Relaxed structures: Mo0.5W0.5Se2 on antimonene

In the stack, the two sheets are strained by up to about 3% to share a cell.

The stack (Mo14Sb38Se56W14), relaxed in r2SCAN+rVV10:
122
Lattice="17.6243 0 0 -8.8118 15.2623 0 0 0 22.6503" pbc="T T F"
Sb 0.005 0 6.993
Sb 6.952 0.815 6.994
Sb 13.92 1.609 6.995
Sb 3.244 2.411 6.996
Sb 10.204 3.221 6.995
Sb -0.467 4.01 6.995
Sb 6.494 4.822 6.996
Sb 13.445 5.619 6.996
Sb 2.782 6.417 6.993
Sb 9.741 7.228 6.996
Sb -0.937 8.023 6.992
Sb 6.039 8.83 6.994
Sb -4.645 9.637 6.995
Sb 2.323 10.438 6.991
Sb 9.282 11.244 6.995
Sb -1.4 12.054 6.992
Sb 5.579 12.852 6.993
Sb -5.106 13.661 6.994
Sb 1.859 14.468 6.991
Sb 4.634 0.54 8.641
Sb 11.6 1.349 8.635
Sb 0.927 2.14 8.643
Sb 7.888 2.953 8.643
Sb 14.841 3.75 8.644
Sb 4.176 4.548 8.643
Sb 11.13 5.358 8.647
Sb 0.46 6.151 8.635
Sb 7.427 6.957 8.645
Sb -3.257 7.762 8.639
Sb 3.716 8.558 8.63
Sb 10.664 9.369 8.645
Sb -0.005 10.172 8.622
Sb 6.966 10.973 8.638
Sb -3.72 11.784 8.635
Sb 3.255 12.586 8.624
Sb -7.421 13.388 8.642
Sb -0.465 14.201 8.627
Sb 6.502 14.997 8.639
Se 2.201 0.531 12.325
Se 11.004 0.521 12.338
Se 7.863 1.613 12.333
Se 16.67 1.623 12.322
Se 4.715 2.712 12.322
Se 13.526 2.709 12.326
Se 1.571 3.809 12.327
Se 10.377 3.796 12.316
Se -1.575 4.898 12.323
Se 7.232 4.894 12.32
Se 4.083 5.993 12.327
Se 12.906 5.985 12.319
Se 0.945 7.086 12.342
Se 9.749 7.076 12.312
Se -2.197 8.169 12.334
Se 6.599 8.173 12.327
Se -5.345 9.257 12.324
Se 3.451 9.266 12.346
Se 9.118 10.349 12.32
Se -2.826 11.431 12.34
Se 5.965 11.44 12.34
Se -5.977 12.523 12.327
Se 8.486 13.615 12.324
Se -3.462 14.697 12.332
Se 5.336 14.702 12.338
Se 0.318 10.348 12.359
Se 2.819 12.523 12.355
Se -0.315 13.606 12.354
Mo 0.303 0.169 13.98
W 9.127 0.168 13.997
Mo 5.967 1.257 13.986
W 14.792 1.261 13.983
Mo 11.631 2.346 13.983
W 2.834 2.351 13.98
Mo -0.325 3.439 13.98
W 8.497 3.441 13.977
Mo 5.338 4.531 13.979
W 14.166 4.53 13.977
W 2.207 5.624 13.987
Mo 11.004 5.619 13.971
Mo -0.952 6.71 13.99
W 7.869 6.715 13.974
W -4.085 7.802 13.98
Mo 4.709 7.804 13.99
W 1.578 8.894 14.006
Mo 10.376 8.891 13.974
Mo -1.581 9.979 14.003
W 7.239 9.986 13.984
W -4.716 11.072 13.985
Mo 4.079 11.073 14.006
W 0.947 12.162 14.014
Mo 9.746 12.161 13.98
Mo -2.213 13.248 14
W 6.61 13.254 13.989
W -5.347 14.342 13.983
Mo 3.448 14.34 14.002
Se 2.198 0.534 15.634
Se 11.008 0.538 15.65
Se 7.862 1.629 15.639
Se 16.674 1.623 15.638
Se 4.713 2.715 15.638
Se 13.528 2.715 15.634
Se 1.57 3.802 15.635
Se 10.377 3.807 15.632
Se -1.581 4.89 15.639
Se 7.236 4.897 15.63
Se 4.088 5.982 15.642
Se 12.899 5.982 15.628
Se 0.942 7.069 15.647
Se 9.751 7.074 15.629
Se -2.211 8.159 15.647
Se 6.61 8.165 15.635
Se 12.27 9.252 15.633
Se 9.123 10.344 15.636
Se 5.982 11.437 15.645
Se -5.984 12.524 15.636
Se 8.494 13.616 15.639
Se -3.472 14.707 15.646
Se 5.35 14.709 15.643
Se 3.46 9.252 15.657
Se 0.311 10.342 15.66
Se -2.843 11.433 15.651
Se 2.829 12.528 15.663
Se -0.321 13.619 15.656
